Relaxed structures from a DFT study of ZnMe2 adsorbed on hydroxylated bixbyite In2O3(111), with 3.4 bridging OH per nm²

They can include metastable forms and reference structures, such as a clean host or a free molecule. Learned potentials proposed many of the starting structures, and made any amorphous part.

A slab (C2H18In48O78Zn), relaxed in r2SCAN+rVV10 with the first 49 atoms held:
147
Lattice="14.3236 0 0 -7.1618 12.4046 0 0 0 32" pbc="T T F"
H 4.276 0.312 5.001
H 11.913 3.546 5
H 5.291 8.563 5
H 0.086 6.326 5.257
H -1.729 9.163 5.256
H 1.632 9.319 5.257
O 4.125 0.157 5.938
O 12.12 3.493 5.937
O 5.232 8.755 5.94
O -0.043 6.332 6.211
O 1.694 9.202 6.211
O -1.659 9.272 6.21
O 3.449 5.996 6.622
O -3.696 6.417 6.621
O 0.241 12.394 6.621
O 8.838 3.029 6.812
O 5.363 3.233 6.812
O 7.277 6.14 6.812
O 10.528 0.131 6.859
O 2.008 3.218 6.858
O 8.942 9.053 6.859
In -1.904 5.331 7.169
In 3.492 8.091 7.17
In -1.595 11.385 7.169
In 3.666 1.933 7.328
In 7.031 1.986 7.265
In 10.812 2.209 7.328
In 9.084 5.096 7.264
In 5.364 5.319 7.264
In 7 8.26 7.328
In -0.003 8.269 7.389
In 1.7 5.216 7.525
In -3.497 8.32 7.525
In 1.79 11.269 7.525
In 0.347 2.245 7.673
In -5.394 10.978 7.673
In 5.04 11.583 7.672
O 1.87 0.644 7.817
O 12.826 1.298 7.816
O 6.782 10.46 7.818
O -0.257 4.351 8.133
O 3.517 10.007 8.134
O -3.268 10.448 8.133
O 5.279 0.783 8.196
O 11.002 4.181 8.196
O 5.197 7.437 8.195
O -1.653 7.294 8.305
O 1.667 7.327 8.305
O -0.021 10.185 8.306
O 7.309 2.247 9.328
O 5.446 4.946 9.328
O 8.714 5.21 9.325
O 10.55 1.842 9.523
O 3.479 2.342 9.527
O 7.448 8.217 9.524
O 1.942 4.881 9.688
O -3.905 8.279 9.691
O 1.954 11.648 9.691
O 0.289 2.02 9.845
O 5.26 11.647 9.848
O -5.553 11.135 9.851
In 2.054 0.871 10.162
In 5.411 1.289 10.205
In 12.535 1.345 10.168
In 10.499 4.045 10.204
In 5.561 7.073 10.206
In 6.888 10.185 10.169
In 0 4.136 10.311
In -3.571 10.327 10.318
In 3.571 10.337 10.314
In 7.158 4.137 10.366
In 8.758 1.203 10.457
In 3.816 4.22 10.463
In 1.784 6.927 10.455
In 8.902 6.986 10.462
In -2.059 7.383 10.456
In 0.264 10.492 10.454
O -0.289 6.243 10.768
O 1.891 9.027 10.776
O -1.599 9.529 10.781
O -1.936 3.383 10.948
O 5.192 9.04 10.947
O -3.264 12.383 10.952
O 6.864 0.055 11.143
O 10.829 5.923 11.125
O 3.762 6.426 11.132
O 5.597 3.046 11.376
O 8.882 3.327 11.375
O 6.995 6.036 11.375
O 12.645 0.94 12.313
O 1.639 0.985 12.301
O 7.185 10.485 12.31
O 9.143 0.848 12.456
O 0.264 3.941 12.487
O 3.323 4.076 12.466
O 9.026 7.492 12.464
O -3.844 10.195 12.506
O 3.604 10.664 12.492
O 1.483 6.988 12.802
O -1.874 7.591 12.76
O 0.364 10.232 12.779
In -0.345 6.022 12.954
In 2.099 9.093 12.958
In -1.739 9.649 12.974
In -1.696 3.052 13.112
In 5.359 9.411 13.109
In -3.704 12.344 13.095
In 14.318 0 13.213
In 7.348 0.016 13.312
In 3.495 6.058 13.328
In 10.652 6.341 13.32
In 8.965 2.956 13.448
In 5.232 3.168 13.447
In 7.282 6.291 13.449
In 10.84 0.175 13.464
In 1.891 2.934 13.463
In 8.755 9.302 13.466
O -2.006 5.05 13.778
O 3.778 8.145 13.774
O -1.796 11.622 13.834
O 7.053 2.115 13.888
O 8.957 5.051 13.887
O 5.469 5.237 13.888
O 3.677 1.832 14.025
O 10.889 2.265 14.044
O 6.912 8.302 14.037
O 0.032 1.939 14.403
O -5.5 11.41 14.377
O 5.462 11.459 14.402
O 2.171 4.785 14.69
O -4.099 8.144 14.692
O 1.921 11.897 14.695
H -1.026 8.363 15.062
H -5.324 11.539 15.317
H -0.092 1.937 15.358
H 5.534 11.335 15.355
H 0.19 9.586 15.491
H 2.307 4.778 15.641
H -4.188 8.021 15.641
H 1.86 12.079 15.637
C -0.827 9.235 15.697
Zn -2.106 10.753 15.759
H 3.456 0.317 16.187
H -0.843 8.833 16.716
C -3.397 11.832 16.745
H -4.279 11.256 17.051
H -2.943 12.19 17.674

A slab (C2H18In48O78Zn), relaxed in r2SCAN+rVV10 with the first 49 atoms held:
147
Lattice="14.3236 0 0 -7.1618 12.4046 0 0 0 32" pbc="T T F"
H 4.276 0.312 5.001
H 11.913 3.546 5
H 5.291 8.563 5
H 0.086 6.326 5.257
H -1.729 9.163 5.256
H 1.632 9.319 5.257
O 4.125 0.157 5.938
O 12.12 3.493 5.937
O 5.232 8.755 5.94
O -0.043 6.332 6.211
O 1.694 9.202 6.211
O -1.659 9.272 6.21
O 3.449 5.996 6.622
O -3.696 6.417 6.621
O 0.241 12.394 6.621
O 8.838 3.029 6.812
O 5.363 3.233 6.812
O 7.277 6.14 6.812
O 10.528 0.131 6.859
O 2.008 3.218 6.858
O 8.942 9.053 6.859
In -1.904 5.331 7.169
In 3.492 8.091 7.17
In -1.595 11.385 7.169
In 3.666 1.933 7.328
In 7.031 1.986 7.265
In 10.812 2.209 7.328
In 9.084 5.096 7.264
In 5.364 5.319 7.264
In 7 8.26 7.328
In -0.003 8.269 7.389
In 1.7 5.216 7.525
In -3.497 8.32 7.525
In 1.79 11.269 7.525
In 0.347 2.245 7.673
In -5.394 10.978 7.673
In 5.04 11.583 7.672
O 1.87 0.644 7.817
O 12.826 1.298 7.816
O 6.782 10.46 7.818
O -0.257 4.351 8.133
O 3.517 10.007 8.134
O -3.268 10.448 8.133
O 5.279 0.783 8.196
O 11.002 4.181 8.196
O 5.197 7.437 8.195
O -1.653 7.294 8.305
O 1.667 7.327 8.305
O -0.021 10.185 8.306
O 7.318 2.243 9.33
O 5.449 4.946 9.326
O 8.72 5.207 9.329
O 10.548 1.845 9.527
O 3.477 2.341 9.522
O 7.448 8.216 9.523
O 1.941 4.882 9.686
O -3.905 8.278 9.689
O 1.961 11.646 9.694
O 0.286 2.019 9.848
O -5.559 11.137 9.847
O 5.261 11.646 9.849
In 2.057 0.871 10.165
In 5.418 1.281 10.207
In 12.532 1.344 10.164
In 10.499 4.048 10.209
In 5.561 7.068 10.204
In 6.886 10.183 10.168
In 0.001 4.139 10.307
In -3.58 10.331 10.313
In 3.573 10.331 10.31
In 7.16 4.132 10.367
In 8.762 1.2 10.474
In 3.817 4.215 10.459
In 1.784 6.924 10.454
In 8.901 6.987 10.46
In -2.058 7.391 10.453
In 0.267 10.487 10.456
O -0.295 6.25 10.773
O 1.887 9.024 10.773
O -1.603 9.528 10.779
O 5.191 9.035 10.945
O -3.26 12.381 10.945
O -1.935 3.383 10.95
O 6.887 0.049 11.137
O 10.843 5.93 11.131
O 3.761 6.422 11.131
O 5.59 3.045 11.365
O 8.887 3.328 11.389
O 6.995 6.033 11.372
O 12.618 0.942 12.318
O 1.647 0.971 12.3
O 7.172 10.485 12.311
O 9.149 0.868 12.485
O 0.276 3.954 12.477
O 3.32 4.069 12.46
O 9.023 7.491 12.459
O -3.884 10.196 12.489
O 3.601 10.652 12.486
O 1.487 6.978 12.804
O -1.862 7.615 12.81
O 0.371 10.205 12.812
In -0.349 6.027 12.955
In 2.105 9.079 12.954
In -1.771 9.682 12.959
In -1.66 3.047 13.1
In 5.359 9.404 13.109
In -3.677 12.337 13.108
In 14.317 0 13.206
In 3.496 6.048 13.328
In 10.651 6.347 13.321
In 0.166 12.402 13.328
In 5.215 3.163 13.44
In 7.279 6.289 13.445
In 10.837 0.149 13.463
In 1.891 2.926 13.466
In 8.923 2.957 13.472
In 8.749 9.297 13.466
O 7.019 2.102 13.847
O -2.009 5.037 13.777
O 3.783 8.136 13.773
O -1.787 11.605 13.773
O 8.959 5.054 13.873
O 5.468 5.232 13.88
O 3.668 1.83 14.034
O 6.91 8.298 14.037
O 10.898 2.284 14.096
O 0.033 1.942 14.359
O -5.507 11.406 14.399
O 5.453 11.46 14.399
O 2.172 4.78 14.691
O -4.112 8.122 14.693
O 1.937 11.919 14.713
H -0.164 1.943 15.307
H 5.509 11.365 15.357
H -5.441 11.53 15.352
H 2.332 4.752 15.639
H -4.218 7.989 15.639
H 1.867 12.132 15.649
H 8.125 2.324 16.055
Zn 10.766 2.47 16.195
H 8.684 3.976 16.301
H 12.939 1.095 16.516
C 8.893 2.93 16.548
H -1.078 2.844 16.715
C 12.537 2.031 16.923
H 8.727 2.815 17.624
H 12.516 1.914 18.009

A slab (C2H18In48O78Zn), relaxed in r2SCAN+rVV10 with the first 49 atoms held:
147
Lattice="14.3236 0 0 -7.1618 12.4046 0 0 0 32" pbc="T T F"
H 4.276 0.312 5.001
H 11.913 3.546 5
H 5.291 8.563 5
H 0.086 6.326 5.257
H -1.729 9.163 5.256
H 1.632 9.319 5.257
O 4.125 0.157 5.938
O 12.12 3.493 5.937
O 5.232 8.755 5.94
O -0.043 6.332 6.211
O 1.694 9.202 6.211
O -1.659 9.272 6.21
O 3.449 5.996 6.622
O -3.696 6.417 6.621
O 0.241 12.394 6.621
O 8.838 3.029 6.812
O 5.363 3.233 6.812
O 7.277 6.14 6.812
O 10.528 0.131 6.859
O 2.008 3.218 6.858
O 8.942 9.053 6.859
In -1.904 5.331 7.169
In 3.492 8.091 7.17
In -1.595 11.385 7.169
In 3.666 1.933 7.328
In 7.031 1.986 7.265
In 10.812 2.209 7.328
In 9.084 5.096 7.264
In 5.364 5.319 7.264
In 7 8.26 7.328
In -0.003 8.269 7.389
In 1.7 5.216 7.525
In -3.497 8.32 7.525
In 1.79 11.269 7.525
In 0.347 2.245 7.673
In -5.394 10.978 7.673
In 5.04 11.583 7.672
O 1.87 0.644 7.817
O 12.826 1.298 7.816
O 6.782 10.46 7.818
O -0.257 4.351 8.133
O 3.517 10.007 8.134
O -3.268 10.448 8.133
O 5.279 0.783 8.196
O 11.002 4.181 8.196
O 5.197 7.437 8.195
O -1.653 7.294 8.305
O 1.667 7.327 8.305
O -0.021 10.185 8.306
O 7.311 2.247 9.327
O 5.45 4.948 9.329
O 8.718 5.216 9.33
O 10.553 1.842 9.522
O 3.479 2.343 9.523
O 7.447 8.213 9.526
O 1.941 4.884 9.689
O -3.909 8.281 9.694
O 1.958 11.646 9.687
O 0.292 2.022 9.847
O -5.559 11.138 9.849
O 5.265 11.644 9.847
In 2.057 0.873 10.168
In 5.417 1.283 10.205
In 12.536 1.347 10.165
In 10.501 4.053 10.206
In 5.564 7.069 10.208
In 6.889 10.182 10.165
In 0.001 4.139 10.313
In -3.575 10.334 10.31
In 3.572 10.337 10.308
In 7.161 4.136 10.367
In 8.76 1.199 10.459
In 3.817 4.216 10.46
In 1.785 6.928 10.453
In 8.899 6.989 10.473
In -2.058 7.393 10.456
In 0.269 10.489 10.455
O -0.293 6.253 10.778
O 1.891 9.025 10.774
O -1.601 9.528 10.773
O -1.935 3.392 10.944
O -3.263 12.384 10.945
O 5.195 9.039 10.95
O 6.877 0.047 11.131
O 10.833 5.94 11.136
O 3.762 6.427 11.13
O 5.596 3.042 11.372
O 8.887 3.32 11.366
O 6.994 6.033 11.388
O 12.654 0.942 12.3
O 1.652 0.97 12.311
O 7.194 10.457 12.318
O 9.135 0.842 12.461
O 0.268 3.944 12.488
O 3.32 4.069 12.459
O 8.992 7.49 12.484
O -3.868 10.198 12.486
O 3.594 10.667 12.477
O 1.493 6.985 12.81
O -1.866 7.624 12.812
O 0.371 10.204 12.804
In -0.342 6.031 12.959
In 2.112 9.09 12.956
In -1.758 9.689 12.954
In -1.689 3.052 13.108
In 5.348 9.444 13.1
In -3.667 12.344 13.109
In 7.16 12.4 13.205
In 7.333 0.004 13.328
In 3.497 6.052 13.321
In -3.666 6.348 13.328
In 8.971 2.936 13.44
In 5.233 3.16 13.445
In 10.839 0.175 13.466
In 1.893 2.929 13.466
In 7.296 6.25 13.472
In 8.772 9.312 13.463
O 8.989 5.028 13.848
O -2 5.055 13.772
O 3.8 8.147 13.777
O -1.78 11.613 13.773
O 7.054 2.12 13.88
O 5.463 5.233 13.872
O 3.677 1.837 14.037
O 10.9 2.263 14.034
O 6.892 8.297 14.095
O 0.033 1.933 14.399
O -5.494 11.398 14.398
O 5.459 11.463 14.359
O 2.18 4.783 14.693
O -4.133 8.123 14.713
O 1.932 11.897 14.692
H 5.558 11.293 15.307
H -0.108 1.929 15.352
H -5.439 11.494 15.356
H 2.347 4.758 15.64
H -4.28 7.958 15.65
H 1.875 12.05 15.639
H 8.223 5.863 16.05
Zn 6.798 8.092 16.195
H 6.51 5.54 16.306
C 7.32 6.236 16.548
H 6.916 10.663 16.505
H 5.249 10.061 16.727
C 6.308 9.849 16.922
H 7.509 6.149 17.623
H 6.433 9.894 18.007

A slab (C2H18In48O78Zn), relaxed in r2SCAN+rVV10 with the first 49 atoms held:
147
Lattice="14.3236 0 0 -7.1618 12.4046 0 0 0 32" pbc="T T F"
H 4.276 0.312 5.001
H 11.913 3.546 5
H 5.291 8.563 5
H 0.086 6.326 5.257
H -1.729 9.163 5.256
H 1.632 9.319 5.257
O 4.125 0.157 5.938
O 12.12 3.493 5.937
O 5.232 8.755 5.94
O -0.043 6.332 6.211
O 1.694 9.202 6.211
O -1.659 9.272 6.21
O 3.449 5.996 6.622
O -3.696 6.417 6.621
O 0.241 12.394 6.621
O 8.838 3.029 6.812
O 5.363 3.233 6.812
O 7.277 6.14 6.812
O 10.528 0.131 6.859
O 2.008 3.218 6.858
O 8.942 9.053 6.859
In -1.904 5.331 7.169
In 3.492 8.091 7.17
In -1.595 11.385 7.169
In 3.666 1.933 7.328
In 7.031 1.986 7.265
In 10.812 2.209 7.328
In 9.084 5.096 7.264
In 5.364 5.319 7.264
In 7 8.26 7.328
In -0.003 8.269 7.389
In 1.7 5.216 7.525
In -3.497 8.32 7.525
In 1.79 11.269 7.525
In 0.347 2.245 7.673
In -5.394 10.978 7.673
In 5.04 11.583 7.672
O 1.87 0.644 7.817
O 12.826 1.298 7.816
O 6.782 10.46 7.818
O -0.257 4.351 8.133
O 3.517 10.007 8.134
O -3.268 10.448 8.133
O 5.279 0.783 8.196
O 11.002 4.181 8.196
O 5.197 7.437 8.195
O -1.653 7.294 8.305
O 1.667 7.327 8.305
O -0.021 10.185 8.306
O 7.313 2.252 9.326
O 5.452 4.944 9.326
O 8.722 5.215 9.328
O 10.551 1.843 9.523
O 3.477 2.344 9.525
O 7.448 8.219 9.527
O 1.94 4.879 9.688
O -3.903 8.28 9.691
O 1.96 11.646 9.692
O 0.289 2.019 9.847
O -5.56 11.138 9.848
O 5.256 11.645 9.85
In 2.055 0.871 10.169
In 5.406 1.293 10.201
In 12.535 1.344 10.165
In 10.505 4.054 10.205
In 5.565 7.072 10.205
In 6.884 10.186 10.169
In -0.002 4.136 10.313
In -3.578 10.332 10.314
In 3.567 10.331 10.32
In 7.161 4.138 10.364
In 8.76 1.203 10.455
In 3.818 4.221 10.46
In 1.785 6.922 10.454
In 8.904 6.99 10.465
In -2.054 7.391 10.457
In 0.269 10.49 10.456
O -0.299 6.242 10.773
O 1.885 9.024 10.779
O -1.6 9.531 10.78
O -1.937 3.382 10.949
O 5.189 9.04 10.949
O -3.266 12.385 10.948
O 6.869 0.059 11.114
O 10.842 5.933 11.135
O 3.77 6.417 11.122
O 5.601 3.044 11.376
O 8.89 3.328 11.371
O 6.998 6.036 11.375
O 12.641 0.936 12.311
O 1.645 0.975 12.312
O 7.178 10.483 12.314
O 9.126 0.844 12.465
O 0.263 3.935 12.488
O 3.326 4.067 12.462
O 9.027 7.488 12.466
O -3.877 10.197 12.491
O 3.588 10.652 12.511
O 1.499 6.961 12.764
O -1.848 7.621 12.808
O 0.383 10.246 12.8
In -0.337 6.022 12.96
In 2.086 9.062 12.97
In -1.76 9.684 12.96
In -1.696 3.049 13.111
In 5.358 9.405 13.111
In -3.68 12.338 13.109
In 7.156 12.402 13.213
In 7.299 0.039 13.284
In 3.503 6.048 13.32
In -3.664 6.352 13.329
In 10.837 0.168 13.447
In 8.966 2.967 13.442
In 5.229 3.17 13.449
In 7.285 6.29 13.45
In 1.892 2.927 13.463
In 8.753 9.298 13.466
O -2.004 5.05 13.773
O 3.79 8.127 13.76
O -1.784 11.61 13.773
O 7.056 2.131 13.885
O 8.964 5.054 13.889
O 5.473 5.235 13.886
O 3.678 1.832 14.034
O 10.883 2.255 14.044
O 6.915 8.301 14.041
O 0.023 1.936 14.404
O -5.499 11.406 14.404
O 5.457 11.461 14.402
O 2.167 4.785 14.679
O -4.099 8.132 14.692
O 1.908 11.973 14.818
H 0.162 8.312 14.983
H -0.114 1.94 15.357
H 5.505 11.342 15.357
H -5.417 11.52 15.357
H 9.001 0.255 15.495
H 1.87 8.514 15.452
H 2.272 4.801 15.634
H -4.181 8.008 15.641
C 0.834 8.758 15.727
Zn 0.482 10.647 16.061
H 6.526 0.553 16.236
H 0.653 8.201 16.653
C -0.283 12.201 16.943
H 7.609 0.277 17.604
H -1.138 11.915 17.562

A slab (C2H18In48O78Zn), relaxed in r2SCAN+rVV10 with the first 49 atoms held:
147
Lattice="14.3236 0 0 -7.1618 12.4046 0 0 0 32" pbc="T T F"
H 4.276 0.312 5.001
H 11.913 3.546 5
H 5.291 8.563 5
H 0.086 6.326 5.257
H -1.729 9.163 5.256
H 1.632 9.319 5.257
O 4.125 0.157 5.938
O 12.12 3.493 5.937
O 5.232 8.755 5.94
O -0.043 6.332 6.211
O 1.694 9.202 6.211
O -1.659 9.272 6.21
O 3.449 5.996 6.622
O -3.696 6.417 6.621
O 0.241 12.394 6.621
O 8.838 3.029 6.812
O 5.363 3.233 6.812
O 7.277 6.14 6.812
O 10.528 0.131 6.859
O 2.008 3.218 6.858
O 8.942 9.053 6.859
In -1.904 5.331 7.169
In 3.492 8.091 7.17
In -1.595 11.385 7.169
In 3.666 1.933 7.328
In 7.031 1.986 7.265
In 10.812 2.209 7.328
In 9.084 5.096 7.264
In 5.364 5.319 7.264
In 7 8.26 7.328
In -0.003 8.269 7.389
In 1.7 5.216 7.525
In -3.497 8.32 7.525
In 1.79 11.269 7.525
In 0.347 2.245 7.673
In -5.394 10.978 7.673
In 5.04 11.583 7.672
O 1.87 0.644 7.817
O 12.826 1.298 7.816
O 6.782 10.46 7.818
O -0.257 4.351 8.133
O 3.517 10.007 8.134
O -3.268 10.448 8.133
O 5.279 0.783 8.196
O 11.002 4.181 8.196
O 5.197 7.437 8.195
O -1.653 7.294 8.305
O 1.667 7.327 8.305
O -0.021 10.185 8.306
O 5.442 4.944 9.337
O 7.326 2.245 9.351
O 8.736 5.218 9.355
O 3.485 2.331 9.548
O 10.531 1.872 9.555
O 7.445 8.21 9.55
O 1.946 4.888 9.698
O -3.905 8.26 9.717
O 1.96 11.642 9.701
O 0.284 2.024 9.867
O -5.553 11.133 9.861
O 5.256 11.646 9.859
In 12.529 1.337 10.123
In 2.054 0.864 10.17
In 5.411 1.272 10.214
In 10.491 4.071 10.205
In 5.542 7.075 10.198
In 6.885 10.188 10.161
In 0.015 4.155 10.287
In -3.578 10.321 10.32
In 3.57 10.324 10.306
In 7.147 4.135 10.36
In -2.034 7.378 10.414
In 0.265 10.481 10.448
In 8.761 1.179 10.466
In 3.814 4.21 10.476
In 1.793 6.934 10.452
In 8.89 6.994 10.492
O -0.296 6.252 10.831
O 1.881 9.029 10.796
O -1.594 9.486 10.818
O -1.93 3.398 10.906
O 5.187 9.038 10.957
O -3.26 12.363 10.983
O 6.895 0.05 11.168
O 10.878 5.946 11.21
O 3.763 6.416 11.153
O 5.606 3.034 11.401
O 6.971 6.031 11.386
O 8.884 3.43 11.455
O 12.58 0.937 12.338
O 1.631 0.984 12.326
O 7.174 10.481 12.323
O 9.178 0.89 12.501
O 0.245 3.97 12.51
O 3.312 4.065 12.489
O -3.878 10.133 12.521
O 3.597 10.662 12.503
O 8.968 7.38 12.562
O 1.509 6.982 12.829
O 0.384 10.229 12.855
In -1.636 3.003 12.969
In -0.308 6.016 13.016
O -1.778 7.601 13.011
In 2.11 9.078 12.972
In -1.734 9.691 12.974
In 5.34 9.425 13.108
In -3.687 12.328 13.134
In 7.155 12.394 13.216
In 3.472 6.053 13.346
In -3.592 6.48 13.329
In 8.881 2.848 13.431
In 7.127 6.368 13.429
In 0.142 12.39 13.357
In 10.846 0.132 13.499
In 1.885 2.917 13.492
In 5.194 3.146 13.462
In 8.731 9.294 13.488
O 3.795 8.139 13.799
O -1.806 11.602 13.819
O 7.007 2.081 13.946
O -2.111 4.961 13.913
O 5.435 5.221 13.949
O 3.652 1.823 14.08
O 6.888 8.345 14.083
O 10.897 2.473 14.167
O 8.754 4.983 14.227
O -0.011 1.941 14.408
O -5.5 11.398 14.425
O 5.454 11.495 14.441
O 2.083 4.783 14.709
O 1.951 12.017 14.743
O -4.264 7.989 14.804
H -0.141 1.929 15.364
Zn 11.504 3.847 15.443
H 5.53 11.347 15.391
H -5.424 11.529 15.378
H -3.688 8.295 15.512
H 2.262 4.744 15.653
C 8.521 4.987 15.659
H 1.91 12.011 15.703
H 7.48 4.727 15.872
H 8.746 5.977 16.062
H 9.161 4.254 16.164
C 11.723 4.118 17.343
H -1.549 4.02 17.622
H -2.919 5.127 17.617
H 11.146 3.405 17.933

A slab (C2H18In48O78Zn), relaxed in r2SCAN+rVV10 with the first 49 atoms held:
147
Lattice="14.3236 0 0 -7.1618 12.4046 0 0 0 32" pbc="T T F"
H 4.276 0.312 5.001
H 11.913 3.546 5
H 5.291 8.563 5
H 0.086 6.326 5.257
H -1.729 9.163 5.256
H 1.632 9.319 5.257
O 4.125 0.157 5.938
O 12.12 3.493 5.937
O 5.232 8.755 5.94
O -0.043 6.332 6.211
O 1.694 9.202 6.211
O -1.659 9.272 6.21
O 3.449 5.996 6.622
O -3.696 6.417 6.621
O 0.241 12.394 6.621
O 8.838 3.029 6.812
O 5.363 3.233 6.812
O 7.277 6.14 6.812
O 10.528 0.131 6.859
O 2.008 3.218 6.858
O 8.942 9.053 6.859
In -1.904 5.331 7.169
In 3.492 8.091 7.17
In -1.595 11.385 7.169
In 3.666 1.933 7.328
In 7.031 1.986 7.265
In 10.812 2.209 7.328
In 9.084 5.096 7.264
In 5.364 5.319 7.264
In 7 8.26 7.328
In -0.003 8.269 7.389
In 1.7 5.216 7.525
In -3.497 8.32 7.525
In 1.79 11.269 7.525
In 0.347 2.245 7.673
In -5.394 10.978 7.673
In 5.04 11.583 7.672
O 1.87 0.644 7.817
O 12.826 1.298 7.816
O 6.782 10.46 7.818
O -0.257 4.351 8.133
O 3.517 10.007 8.134
O -3.268 10.448 8.133
O 5.279 0.783 8.196
O 11.002 4.181 8.196
O 5.197 7.437 8.195
O -1.653 7.294 8.305
O 1.667 7.327 8.305
O -0.021 10.185 8.306
O 7.32 2.224 9.342
O 5.436 4.948 9.335
O 8.729 5.217 9.337
O 10.55 1.858 9.547
O 3.491 2.335 9.543
O 7.442 8.217 9.543
O 1.942 4.88 9.698
O -3.899 8.273 9.706
O 1.957 11.646 9.716
O 0.282 2.018 9.871
O -5.551 11.14 9.87
O 5.254 11.649 9.877
In 2.052 0.874 10.141
In 5.432 1.274 10.204
In 12.531 1.344 10.157
In 10.501 4.062 10.204
In 5.555 7.066 10.208
In 6.885 10.187 10.17
In 0.002 4.149 10.299
In 7.16 4.145 10.329
In -3.57 10.316 10.3
In 3.565 10.316 10.309
In 1.783 6.925 10.448
In 0.251 10.482 10.427
In 8.779 1.201 10.481
In 3.808 4.211 10.463
In 8.897 6.994 10.475
In -2.054 7.385 10.454
O -0.29 6.255 10.802
O 1.847 9.029 10.815
O -1.596 9.532 10.84
O -3.257 12.373 10.942
O -1.931 3.387 10.955
O 5.182 9.029 10.963
O 6.906 0.039 11.191
O 10.844 5.928 11.16
O 3.754 6.401 11.164
O 5.627 3.038 11.369
O 8.869 3.34 11.387
O 6.988 6.024 11.391
O 7.169 10.5 12.335
O 1.656 1.018 12.351
O 12.573 0.991 12.401
O 9.186 0.954 12.544
O 0.294 3.962 12.498
O 3.349 4.004 12.5
O 9.016 7.474 12.493
O -3.856 10.18 12.52
O 3.575 10.633 12.506
O 1.498 6.948 12.855
O -1.872 7.602 12.864
In -0.36 6.039 12.979
In 2.083 9.044 12.977
In -1.777 9.677 13.023
O 0.335 10.2 12.979
In -3.752 12.296 13.029
In -1.626 3.08 13.069
In 5.356 9.379 13.116
In 14.301 0.004 13.234
In 10.649 6.339 13.342
In 0.229 12.368 13.326
In 8.806 2.98 13.439
In 5.233 3.241 13.398
In 3.494 6.054 13.353
In 10.84 0.091 13.485
In 1.884 2.93 13.505
In 7.278 6.305 13.461
In 8.744 9.289 13.496
O -2.021 5.006 13.808
O 3.779 8.138 13.815
O 8.94 5.025 13.944
O 5.463 5.263 13.921
O -1.829 11.722 13.9
O 6.94 2.041 13.978
O 3.821 1.732 14.148
O 6.912 8.308 14.075
O 10.853 2.319 14.257
O 0.039 1.95 14.446
O -5.501 11.42 14.418
O 5.444 11.48 14.454
O -4.114 8.132 14.731
O 2.221 4.71 14.755
O 1.953 12.11 14.79
Zn 5.153 0.815 15.315
H -0.058 1.956 15.405
H 5.515 11.329 15.404
H -5.403 11.54 15.37
H 1.923 11.509 15.54
C 10.954 2.618 15.662
H 2.454 4.649 15.686
H -4.26 7.986 15.671
H 10.938 3.698 15.815
H 11.891 2.219 16.065
H 10.123 2.151 16.199
C 5.724 0.759 17.163
H 6.59 0.101 17.262
H 6.015 1.756 17.498
H 4.941 0.392 17.829
